Relaxed structures from a DFT study of an O vacancy in amorphous In-Ga-Zn oxide (In:Ga:Zn = 3:1:2)

They can include metastable forms and reference structures, such as a clean host or a free molecule. Learned potentials proposed many of the starting structures, and made any amorphous part.

A periodic cell (Ga12In36O95Zn24, charge +2), relaxed in r2SCAN:
167
Lattice="13.0138 0 0 0 13.0138 0 0 0 13.0138" pbc="T T T"
O 2.202 0.676 0.096
In 8.506 4.48 0.217
O 7.649 0.011 0.427
O 10.765 0.168 0.372
O 3.36 3.099 0.502
In 5.327 4.22 0.483
O 1.904 8.102 0.534
O 4.677 0.036 0.649
In 1.36 10.041 0.95
Zn 10.764 9.286 1.077
O 7.033 3.16 1.217
In 1.006 6.399 1.339
Zn 11.966 11.854 1.253
Ga 9.261 12.683 1.275
O 12.311 5.179 1.386
Zn 10.677 6.221 1.529
O 9.69 10.871 1.458
O 7.506 8.326 1.692
Zn 2.949 12.941 1.739
Ga 12.288 3.341 1.755
Zn 6.223 12.756 1.819
O 4.521 7.24 1.852
In 5.511 9.063 1.974
O 12.476 9.942 2.043
O 8.993 5.333 2.171
O 2.653 11.081 2.206
O 0.74 2.562 2.434
Zn 8.293 10.056 2.396
In 2.683 3.265 2.479
O 2.347 5.296 2.469
O 10.397 7.885 2.484
O 6.465 10.924 2.497
O 4.839 4.316 2.621
O 10.808 2.867 2.716
O 12.491 12.78 2.863
O 9.217 0.308 2.994
O 3.076 1.269 3.185
Ga 4.696 6.086 3.245
O 0.399 7.106 3.224
In 6.321 3.042 3.316
In 8.318 7.226 3.253
O 6.18 0.887 3.412
Zn 0.998 0.975 3.553
In 11.043 1.048 3.699
In 12.078 8.566 3.688
In 9.676 4.177 3.884
O 4.621 9.331 3.915
O 6.303 6.642 4.1
O 8.162 9.244 4.22
In 2.909 10.686 4.247
Zn 12.758 11.45 4.325
O 8.013 3.041 4.412
In 1.605 5.925 4.41
O 0.706 9.725 4.574
In 6.307 10.586 4.646
In 8.032 0.813 4.675
O 3.634 6.372 4.72
O 1.571 12.31 4.697
In 4.47 0.821 4.812
O 8.948 5.987 4.816
O 11.461 4.729 5.028
O 12.713 1.453 5.064
O 1.572 3.963 5.053
O 5.026 2.83 5.187
O 4.55 11.795 5.237
O 11.046 11.585 5.25
O 7.952 11.71 5.344
O 10.932 8.443 5.518
O 9.878 1.544 5.563
In 9.539 10.143 5.598
Zn 7.156 5.925 5.678
In 4.442 8.018 5.665
Zn 3.232 3.419 5.865
In 12.742 3.34 5.986
In 10.543 6.358 6.085
O 1.192 7.181 6.135
O 2.906 1.439 6.235
Ga 1.174 9.03 6.2
O 2.963 9.569 6.187
Ga 1.59 0.155 6.316
O 6.803 0.833 6.401
O 5.817 9.52 6.485
In 11.132 0.225 6.653
O 6.562 4.622 6.946
In 6.16 2.613 7.136
Zn 9.682 2.763 7.221
O 7.798 7.004 7.239
O 0.036 12.804 7.224
O 9.838 4.738 7.377
In 7.621 12.104 7.43
Ga 7.08 8.641 7.549
O 8.517 9.923 7.52
In 4.221 10.902 7.464
O 3.542 4.222 7.562
O 4.656 7.271 7.591
O 11.589 2.214 7.654
O 0.256 4.592 7.709
Ga 0.602 6.405 7.664
O 0.278 9.549 7.689
O 2.589 12.234 7.689
O 11.798 6.843 7.763
Zn 4.971 5.425 7.859
O 9.568 12.598 7.862
Zn 11.635 8.744 8.178
Zn 3.093 1.19 8.325
O 5.819 11.849 8.423
O 8.101 2.867 8.505
In 7.943 5.188 8.536
O 1.355 2.063 8.633
In 0.618 11.426 8.576
O 4.905 1.863 8.699
In 1.993 4.072 8.89
In 11.181 5.08 9.007
Zn 3.427 7.645 9.009
O 1.788 6.484 9.099
Ga 12.604 2.06 9.249
O 3.655 9.699 9.326
O 6.815 8.875 9.351
O 5.963 4.883 9.581
O 11.89 11.291 9.715
Zn 10.278 12.361 9.664
Zn 5.509 0.24 9.76
O 10.639 8.777 9.76
O 9.361 5.675 9.933
In 8.705 9.55 9.892
O 10.076 1.238 10.082
Ga 8.443 2.035 10.122
Zn 4.934 3.235 10.142
O 12.052 3.593 10.182
O 1.736 11.714 10.248
O 3.032 3.516 10.557
O 12.049 6.306 10.591
O 7.159 0.828 10.655
O 12.589 0.948 10.735
In 5.404 9.37 10.733
Ga 2.388 10.074 10.666
Zn 0.837 7.021 10.829
O 4.342 7.529 10.76
O 0.953 8.943 10.755
O 9.058 11.338 10.77
O 3.974 0.337 11.043
Zn 5.562 5.966 11.075
In 10.157 7.168 11.249
In 12.069 9.885 11.185
O 5.859 11.269 11.411
O 8.452 8.296 11.595
Zn 7.598 12.139 11.625
In 0.98 12.913 11.72
In 10.892 1.634 11.922
O 8.786 2.771 11.918
O 5.414 2.619 11.993
In 12.154 4.754 12.045
Zn 2.569 4.384 12.168
Ga 4.334 11.913 12.198
O 1.114 5.636 12.292
O 3.154 10.466 12.321
O 4.131 5.532 12.448
Ga 3.833 1.57 12.491
O 11.388 8.486 12.512
Zn 7.116 1.792 12.642
O 10.225 5.589 12.702
O 6.852 5.692 12.651
O 0.084 11.236 12.719
O 5.511 8.771 12.847
In 3.785 7.523 12.893
Zn 7.247 7.652 12.886
O 12.043 2.925 12.992

A periodic cell (Ga12In36O95Zn24, charge +2), relaxed in HSE06:
167
Lattice="13.0138 0 0 0 13.0138 0 0 0 13.0138" pbc="T T T"
O 2.21 0.661 0.06
In 8.5 4.488 0.218
O 7.657 0.012 0.441
O 10.764 0.162 0.385
O 3.359 3.092 0.482
In 5.322 4.212 0.48
O 1.919 8.095 0.55
O 4.675 0.024 0.641
In 1.353 10.023 0.96
Zn 10.761 9.29 1.093
O 7.025 3.172 1.213
In 1.015 6.389 1.341
Zn 11.976 11.857 1.271
Ga 9.265 12.683 1.293
O 12.315 5.191 1.38
Zn 10.672 6.218 1.519
O 9.68 10.875 1.477
Ga 12.278 3.357 1.749
O 7.512 8.318 1.708
Zn 2.942 12.925 1.709
Zn 6.221 12.741 1.819
O 4.527 7.242 1.867
In 5.524 9.046 1.996
O 12.48 9.926 2.044
O 9.001 5.329 2.168
O 2.624 11.074 2.213
O 0.729 2.56 2.4
In 2.663 3.255 2.435
Zn 8.284 10.054 2.411
O 2.336 5.275 2.462
O 10.406 7.879 2.487
O 6.452 10.908 2.512
O 4.843 4.304 2.617
O 10.818 2.881 2.73
O 12.466 12.784 2.89
O 9.226 0.319 3.006
O 3.052 1.271 3.156
Ga 4.738 6.077 3.245
O 0.419 7.097 3.226
In 6.318 3.027 3.304
In 8.333 7.22 3.259
O 6.174 0.885 3.414
Zn 0.979 0.986 3.556
In 11.039 1.073 3.711
In 12.09 8.546 3.682
In 9.664 4.178 3.876
O 4.617 9.331 3.927
O 6.353 6.585 4.067
O 8.161 9.236 4.228
In 2.908 10.695 4.244
O 8.017 3.029 4.373
In 1.641 5.93 4.4
Zn 12.742 11.456 4.351
O 0.681 9.723 4.582
In 8.038 0.815 4.676
O 3.658 6.395 4.698
In 6.292 10.587 4.656
O 1.571 12.304 4.695
In 4.428 0.821 4.764
O 8.97 5.987 4.818
O 11.449 4.705 5.028
O 12.713 1.473 5.061
O 1.571 3.981 5.051
O 5.027 2.793 5.184
O 4.542 11.81 5.211
O 11.033 11.557 5.288
O 7.932 11.703 5.339
O 10.93 8.414 5.494
O 9.889 1.532 5.566
In 9.531 10.122 5.593
Zn 7.173 5.918 5.683
In 4.392 8.042 5.683
Zn 3.225 3.403 5.862
In 12.749 3.345 5.977
In 10.574 6.336 6.069
O 1.214 7.19 6.131
O 2.895 1.425 6.22
Ga 1.159 9.037 6.202
O 2.944 9.596 6.182
Ga 1.595 0.132 6.316
O 6.907 0.866 6.439
O 5.792 9.519 6.488
In 11.123 0.216 6.662
O 6.576 4.596 6.944
In 6.152 2.603 7.119
Zn 9.7 2.766 7.248
O 0.032 12.777 7.199
O 7.734 6.995 7.262
O 9.853 4.752 7.383
In 7.639 12.103 7.419
O 3.551 4.22 7.546
Ga 7.068 8.652 7.55
O 8.512 9.912 7.496
In 4.22 10.908 7.477
Ga 0.623 6.392 7.647
O 4.61 7.26 7.577
O 11.6 2.198 7.662
O 0.288 4.584 7.683
O 11.819 6.828 7.748
O 0.27 9.555 7.694
O 2.592 12.229 7.69
Zn 4.987 5.423 7.844
O 9.576 12.583 7.873
Zn 11.639 8.718 8.186
Zn 3.094 1.187 8.314
O 5.825 11.872 8.386
O 8.134 2.893 8.545
In 7.942 5.18 8.538
O 1.362 2.066 8.646
In 0.595 11.429 8.577
O 4.911 1.868 8.682
In 2.007 4.067 8.862
In 11.168 5.111 9.014
Zn 3.43 7.646 9.026
O 1.781 6.484 9.095
Ga 12.612 2.085 9.26
O 6.802 8.926 9.344
O 3.658 9.703 9.335
O 5.966 4.897 9.577
Zn 5.533 0.253 9.747
Zn 10.262 12.351 9.681
O 10.629 8.793 9.755
O 11.907 11.317 9.762
O 9.357 5.711 9.914
In 8.695 9.539 9.9
O 10.082 1.229 10.123
Ga 8.46 2.045 10.147
Zn 4.936 3.241 10.131
O 12.063 3.633 10.16
O 1.722 11.709 10.235
O 3.04 3.562 10.529
O 12.031 6.324 10.601
O 7.171 0.839 10.665
In 5.402 9.365 10.749
Ga 2.384 10.077 10.663
O 12.616 0.998 10.767
Zn 0.832 7.015 10.819
O 4.346 7.538 10.781
O 0.952 8.945 10.769
O 9.032 11.322 10.763
O 3.996 0.337 11.031
Zn 5.564 5.965 11.082
In 12.077 9.883 11.189
In 10.147 7.179 11.251
O 5.858 11.255 11.412
O 8.43 8.275 11.575
Zn 7.589 12.141 11.632
In 0.972 12.894 11.709
In 10.903 1.618 11.945
O 8.786 2.784 11.933
O 5.409 2.622 11.992
In 12.141 4.768 12.037
Zn 2.576 4.397 12.151
Ga 4.335 11.914 12.182
O 1.1 5.631 12.295
O 3.158 10.473 12.304
Ga 3.841 1.56 12.482
O 4.137 5.54 12.469
O 11.351 8.519 12.5
Zn 7.123 1.799 12.645
O 10.212 5.597 12.693
O 6.851 5.689 12.66
O 0.1 11.234 12.736
In 3.799 7.524 12.915
Zn 7.246 7.654 12.901
O 5.506 8.773 12.869
O 11.99 2.96 12.991

A periodic cell (Ga12In36O95Zn24), relaxed in r2SCAN:
167
Lattice="13.0138 0 0 0 13.0138 0 0 0 13.0138" pbc="T T T"
O 2.155 0.74 0.109
O 12.224 2.836 0.053
In 8.575 4.403 0.238
O 3.371 3.175 0.341
O 10.805 0.07 0.382
In 5.347 4.255 0.404
O 4.771 9.625 0.432
O 7.629 12.932 0.407
O 1.967 8.138 0.613
O 4.67 12.89 0.562
Zn 10.137 9.027 0.69
In 1.393 10.056 0.993
O 6.981 3.12 1.228
Zn 12.126 11.919 1.241
Ga 9.27 12.608 1.24
In 1.099 6.391 1.309
O 9.516 10.763 1.3
O 12.395 5.123 1.384
Zn 10.76 6.16 1.475
O 7.342 8.339 1.681
Zn 2.854 12.903 1.679
Ga 12.363 3.3 1.839
O 4.602 7.174 1.769
Zn 6.175 12.71 1.844
O 9.059 5.278 2.136
O 12.572 10.177 2.165
In 2.74 3.277 2.316
O 10.291 7.848 2.301
In 5.396 9.032 2.262
O 2.667 11.095 2.298
Zn 8.156 10.084 2.38
O 4.814 4.292 2.567
O 2.414 5.329 2.556
O 0.805 2.707 2.718
O 10.841 2.788 2.726
O 6.404 10.952 2.698
O 12.667 12.931 2.83
O 9.23 0.191 2.987
O 3.174 1.275 2.987
O 0.38 7.103 3.143
Ga 4.627 6.069 3.228
In 8.305 7.191 3.174
In 6.28 3.01 3.285
O 6.162 0.848 3.424
In 12.045 8.586 3.429
In 11.065 0.944 3.711
Zn 1.141 1.097 3.855
In 9.68 4.131 3.853
O 6.322 6.518 4.012
Zn 12.865 11.417 4.129
O 4.574 9.315 4.159
O 8.177 9.251 4.17
O 8.016 2.981 4.316
In 1.586 6.051 4.444
In 2.842 10.656 4.356
O 0.79 9.67 4.521
In 4.334 0.779 4.71
In 8.019 0.799 4.655
O 8.92 5.955 4.758
O 3.642 6.496 4.752
In 6.358 10.556 4.817
O 1.553 12.252 4.908
O 11.418 4.729 4.983
O 4.935 2.784 5.109
O 11.13 11.699 5.104
O 12.59 1.453 5.175
O 10.951 8.366 5.186
O 4.571 11.787 5.341
O 1.454 4.237 5.368
In 9.698 10.165 5.376
O 7.996 11.704 5.505
O 9.827 1.463 5.621
O 2.499 1.56 5.611
Zn 7.141 5.878 5.641
Zn 3.126 3.414 5.753
In 4.425 8.064 5.903
In 12.653 3.375 6.024
In 10.494 6.362 6.031
O 1.078 7.24 6.188
Ga 0.991 9.085 6.229
O 6.809 0.955 6.41
O 2.86 9.614 6.383
Ga 1.634 0.216 6.531
O 6.114 9.343 6.573
In 11.223 0.223 6.658
O 6.613 4.532 6.924
In 5.84 2.627 7.095
O 7.864 6.854 7.234
Zn 9.652 2.67 7.25
O 9.278 9.462 7.285
O 9.881 4.642 7.353
O 0.082 12.758 7.445
O 3.76 4.051 7.464
Ga 7.618 8.627 7.529
O 12.775 9.565 7.49
In 4.144 11.084 7.496
In 7.586 12.377 7.497
O 11.589 2.151 7.727
Ga 0.369 6.488 7.686
O 2.985 12.757 7.689
O 0.059 4.638 7.783
O 11.573 6.909 7.776
O 4.592 7.195 7.769
Zn 5.073 5.39 7.879
O 9.586 12.537 7.913
Zn 10.982 8.787 8.086
O 1.425 2.176 8.459
In 8.024 5.057 8.516
O 5.903 11.727 8.514
O 8.256 2.826 8.659
In 2.054 4.197 8.655
In 0.15 11.155 8.721
O 5.013 1.819 8.822
Zn 3.057 1.218 9.023
In 11.189 4.948 9.026
O 1.717 6.396 8.965
Zn 3.333 7.584 9.084
Ga 12.748 2.004 9.224
O 3.821 9.717 9.175
O 7.401 9.033 9.318
O 6.051 4.895 9.596
O 1.791 11.444 9.836
Zn 10.038 12.286 9.751
Zn 5.454 0.139 9.928
O 9.394 5.675 9.934
O 10.55 8.827 9.994
O 11.629 11.335 10.069
Zn 5.016 3.254 10.169
In 5.642 9.572 10.165
Ga 8.528 1.991 10.264
O 11.994 3.4 10.269
O 3.094 3.66 10.345
O 10.111 1.061 10.36
O 0.681 9.015 10.356
O 12.158 6.189 10.543
O 7.266 0.639 10.566
Ga 2.386 9.807 10.564
In 8.854 9.88 10.622
O 13.005 0.829 10.65
O 3.608 0.533 10.818
Zn 0.955 7.085 10.82
O 2.96 7.984 10.931
Zn 5.857 6.056 11.058
In 10.305 7.082 11.234
O 5.735 11.333 11.306
In 12.107 9.822 11.397
O 5.776 7.941 11.518
In 1.516 12.632 11.521
Zn 7.624 12.035 11.58
In 11.401 1.393 11.904
O 5.415 2.485 11.983
O 8.618 2.764 11.958
Zn 2.695 4.516 11.971
In 12.266 4.662 12.054
O 8.853 8.396 12.177
O 2.756 10.787 12.181
O 1.171 5.632 12.292
O 4.27 5.659 12.274
Ga 3.801 1.48 12.455
Zn 7.1 1.731 12.725
O 10.322 5.47 12.661
O 6.973 5.634 12.722
O 11.596 8.304 12.67
O 0.158 11.25 12.691
Ga 4.488 11.253 12.685
In 3.916 7.718 12.803
Zn 7.222 7.633 12.881

A periodic cell (Ga12In36O95Zn24), relaxed in HSE06:
167
Lattice="13.0138 0 0 0 13.0138 0 0 0 13.0138" pbc="T T T"
O 12.174 2.858 0.035
O 2.169 0.727 0.082
O 3.369 3.162 0.346
In 8.564 4.409 0.254
O 10.814 0.056 0.405
In 5.335 4.242 0.418
O 4.753 9.62 0.445
O 7.637 12.941 0.425
O 1.962 8.125 0.614
O 4.675 12.874 0.563
Zn 10.127 9.032 0.69
In 1.395 10.041 0.991
O 6.96 3.123 1.236
In 1.092 6.382 1.306
O 9.508 10.768 1.318
Zn 12.122 11.886 1.262
Ga 9.272 12.609 1.255
O 12.384 5.133 1.372
Zn 10.745 6.163 1.463
O 7.34 8.333 1.705
Zn 2.868 12.898 1.661
Ga 12.348 3.316 1.819
O 4.607 7.184 1.785
Zn 6.182 12.706 1.85
O 9.057 5.28 2.145
O 12.584 10.142 2.159
In 2.716 3.271 2.301
O 10.293 7.85 2.301
In 5.397 9.038 2.264
O 2.645 11.093 2.295
Zn 8.153 10.079 2.398
O 2.384 5.303 2.532
O 4.811 4.291 2.579
O 0.789 2.675 2.657
O 10.838 2.81 2.723
O 6.403 10.946 2.71
O 12.628 12.91 2.857
O 9.241 0.207 2.996
O 3.151 1.277 2.98
O 0.393 7.094 3.145
Ga 4.68 6.073 3.232
In 8.317 7.197 3.192
In 6.27 3 3.281
O 6.159 0.851 3.431
In 12.059 8.571 3.421
In 11.064 0.983 3.703
Zn 1.118 1.092 3.838
In 9.667 4.136 3.85
O 6.361 6.488 4.011
O 8.187 9.249 4.183
O 4.575 9.328 4.155
Zn 12.849 11.415 4.164
O 8.013 2.983 4.286
In 2.84 10.656 4.346
In 1.621 6.05 4.424
O 0.795 9.674 4.528
In 4.31 0.778 4.681
In 8.03 0.812 4.653
O 3.66 6.519 4.721
O 8.943 5.97 4.773
In 6.351 10.566 4.821
O 1.56 12.25 4.889
O 11.409 4.699 4.978
O 4.928 2.757 5.111
O 12.587 1.468 5.162
O 10.969 8.348 5.166
O 11.122 11.655 5.151
O 1.45 4.225 5.309
O 4.565 11.803 5.328
In 9.697 10.137 5.386
O 7.982 11.704 5.502
O 2.504 1.545 5.621
O 9.842 1.468 5.609
Zn 7.164 5.862 5.658
Zn 3.107 3.4 5.776
In 4.407 8.082 5.898
In 12.668 3.376 6.011
In 10.55 6.346 6.001
O 1.107 7.235 6.178
Ga 1.005 9.078 6.227
O 6.897 1.004 6.429
O 2.868 9.627 6.372
Ga 1.641 0.189 6.513
In 11.217 0.222 6.645
O 6.098 9.353 6.563
O 6.62 4.502 6.933
In 5.833 2.618 7.069
Zn 9.678 2.684 7.269
O 7.746 6.844 7.285
O 9.271 9.403 7.268
O 9.889 4.667 7.351
O 0.079 12.74 7.404
O 3.732 4.087 7.46
Ga 7.589 8.625 7.537
O 12.814 9.546 7.513
In 4.165 11.088 7.496
In 7.605 12.39 7.478
O 11.603 2.134 7.723
Ga 0.392 6.479 7.667
O 11.6 6.902 7.748
O 4.544 7.187 7.738
O 2.96 12.72 7.694
O 0.081 4.634 7.757
Zn 5.089 5.396 7.872
O 9.595 12.537 7.912
Zn 10.991 8.771 8.091
O 1.426 2.188 8.489
In 8.025 5.054 8.526
O 5.907 11.796 8.469
O 8.318 2.855 8.706
In 2.054 4.2 8.668
In 0.159 11.169 8.696
O 5.003 1.844 8.793
Zn 3.054 1.203 9.006
In 11.188 4.98 9.015
O 1.704 6.394 8.975
Zn 3.314 7.587 9.074
Ga 12.746 2.027 9.234
O 3.838 9.739 9.177
O 7.371 9.09 9.31
O 6.05 4.909 9.599
Zn 10.062 12.296 9.747
Zn 5.473 0.171 9.902
O 9.399 5.713 9.91
O 1.762 11.43 9.853
O 10.54 8.834 9.99
O 11.651 11.325 10.046
Zn 5.004 3.265 10.158
O 12.001 3.438 10.238
In 5.62 9.531 10.208
Ga 8.547 2.003 10.297
O 10.11 1.049 10.418
O 3.092 3.695 10.35
O 0.702 8.995 10.399
O 12.136 6.198 10.546
O 7.261 0.671 10.601
Ga 2.394 9.805 10.571
In 8.845 9.873 10.618
O 13.007 0.844 10.663
O 3.625 0.537 10.8
Zn 0.944 7.074 10.826
O 3.01 8.003 10.931
Zn 5.856 6.035 11.089
In 10.296 7.096 11.233
O 5.746 11.298 11.314
In 12.12 9.826 11.378
O 5.783 7.925 11.543
In 1.508 12.618 11.522
Zn 7.611 12.047 11.589
In 11.422 1.355 11.934
O 5.401 2.496 11.983
O 8.607 2.787 11.98
Zn 2.692 4.52 11.99
In 12.238 4.671 12.037
O 8.841 8.397 12.17
O 2.763 10.79 12.176
O 1.148 5.622 12.291
O 4.267 5.657 12.311
Ga 3.8 1.479 12.434
O 11.573 8.336 12.646
Zn 7.093 1.739 12.719
O 10.3 5.48 12.654
O 6.964 5.623 12.748
O 0.166 11.239 12.697
Ga 4.492 11.245 12.681
In 3.914 7.712 12.819
Zn 7.227 7.623 12.903

A periodic cell (Ga12In36O95Zn24), relaxed in r2SCAN:
167
Lattice="13.0138 0 0 0 13.0138 0 0 0 13.0138" pbc="T T T"
O 2.141 0.749 0.13
O 12.141 2.764 0.11
O 3.366 3.174 0.348
In 8.623 4.314 0.261
O 10.752 0.108 0.424
In 5.364 4.235 0.371
O 4.758 9.643 0.417
O 7.564 12.948 0.441
O 4.658 12.888 0.526
O 1.992 8.095 0.575
Zn 10.233 9.057 0.665
In 1.343 10.026 0.892
O 7.019 3.081 1.191
Zn 11.994 11.83 1.21
Ga 9.212 12.588 1.214
O 9.593 10.762 1.35
O 12.441 5.062 1.446
In 1.138 6.364 1.354
Zn 10.799 6.098 1.532
O 7.383 8.335 1.733
Zn 2.909 12.91 1.682
O 4.658 7.184 1.768
Zn 6.157 12.726 1.841
Ga 12.372 3.228 1.882
O 9.122 5.189 2.179
In 5.433 9.061 2.232
O 12.577 10.157 2.166
O 2.619 11.087 2.222
O 10.339 7.818 2.283
In 2.827 3.277 2.356
Zn 8.211 10.084 2.403
O 4.877 4.32 2.494
O 2.46 5.322 2.605
O 0.878 2.684 2.671
O 6.441 10.967 2.684
O 12.592 12.907 2.821
O 9.163 0.151 2.978
O 10.987 2.689 2.954
O 3.183 1.263 3.075
Ga 4.688 6.072 3.224
O 0.426 7.103 3.179
In 8.365 7.184 3.203
In 6.399 3.103 3.258
O 6.219 0.913 3.369
In 12.059 8.569 3.447
Zn 1.095 0.985 3.559
In 10.989 0.754 3.806
In 9.79 4.117 3.931
O 6.406 6.434 3.989
O 4.586 9.337 4.109
Zn 12.879 11.382 4.088
O 8.225 9.257 4.179
O 8.112 2.967 4.344
In 2.858 10.676 4.273
In 1.64 6.061 4.49
O 0.789 9.701 4.529
In 4.557 0.841 4.721
In 8.035 0.813 4.665
O 8.991 5.95 4.778
O 3.708 6.513 4.753
In 6.352 10.569 4.799
O 1.619 12.355 4.755
O 5.024 2.989 4.97
O 11.118 11.736 5.044
O 11.488 4.74 5.093
O 10.974 8.396 5.213
O 4.547 11.803 5.333
O 1.521 4.219 5.388
In 9.693 10.181 5.403
O 0.127 1.407 5.455
O 7.957 11.744 5.51
O 9.963 1.36 5.642
Zn 3.234 3.497 5.673
Zn 7.195 5.854 5.652
In 4.448 8.11 5.894
O 3.136 1.559 6.089
In 12.721 3.379 6.114
In 10.491 6.405 6.118
Ga 1.63 0.537 6.216
O 1.143 7.262 6.234
Ga 1.029 9.12 6.243
O 6.612 1.007 6.269
O 2.881 9.642 6.273
O 6.203 9.255 6.439
In 11.183 0.056 6.893
O 6.608 4.572 6.963
In 5.697 2.709 7.051
O 7.978 6.846 7.238
Zn 9.697 2.633 7.309
O 9.306 9.484 7.331
O 3.79 4.172 7.439
O 9.897 4.628 7.388
In 3.87 11.263 7.412
Ga 7.638 8.619 7.463
In 7.386 12.457 7.463
O 12.943 9.668 7.568
O 11.609 2.157 7.718
Ga 0.384 6.541 7.731
O 2.223 12.583 7.699
O 0.093 4.686 7.835
O 11.607 6.974 7.818
O 4.59 7.302 7.806
Zn 5.101 5.503 7.923
O 9.337 12.655 7.956
Zn 11.13 8.967 8.128
O 1.328 2.21 8.448
In 0.107 11.655 8.373
O 5.631 11.916 8.366
In 8.038 5.023 8.543
O 8.235 2.799 8.635
In 2.08 4.215 8.625
O 4.868 1.836 8.759
Zn 2.929 1.206 8.934
O 1.722 6.44 9.041
Zn 3.188 7.715 8.992
O 3.623 9.896 9.01
In 11.177 4.972 9.052
O 7.143 9.107 9.192
Ga 12.675 2.042 9.287
O 6.051 4.883 9.612
O 11.542 11.102 9.662
Zn 9.98 12.186 9.74
Zn 5.333 0.167 9.892
O 9.379 5.666 9.988
O 10.551 8.638 9.965
O 1.378 11.388 9.951
Zn 4.977 3.249 10.133
O 10.105 1.036 10.237
Ga 8.502 1.917 10.219
In 5.35 9.398 10.19
O 11.904 3.394 10.313
O 3.058 3.663 10.335
In 8.696 9.349 10.497
Ga 2.325 9.895 10.508
O 7.111 0.722 10.593
O 12.174 6.084 10.596
O 0.823 8.811 10.584
O 12.881 0.829 10.676
O 3.489 0.55 10.761
Zn 0.88 6.967 10.92
O 3.459 8.318 10.856
Zn 5.93 6.054 11.071
O 8.923 11.253 11.078
In 12.134 9.85 11.176
O 5.597 11.264 11.21
In 10.402 7.005 11.334
O 5.987 7.903 11.584
Zn 7.352 12.085 11.648
In 1.389 12.659 11.57
In 11.205 1.42 11.901
O 5.372 2.493 11.955
O 8.727 2.66 11.959
Zn 2.725 4.507 11.977
In 12.29 4.567 12.113
O 4.287 5.676 12.247
O 2.682 10.843 12.167
O 1.182 5.583 12.336
O 8.905 8.242 12.266
Ga 3.749 1.488 12.414
O 11.659 8.386 12.596
Zn 7.082 1.726 12.657
O 10.371 5.39 12.723
O 7.016 5.539 12.744
O 0.048 11.236 12.66
Ga 4.42 11.252 12.653
In 3.969 7.716 12.814
Zn 7.284 7.507 13.007
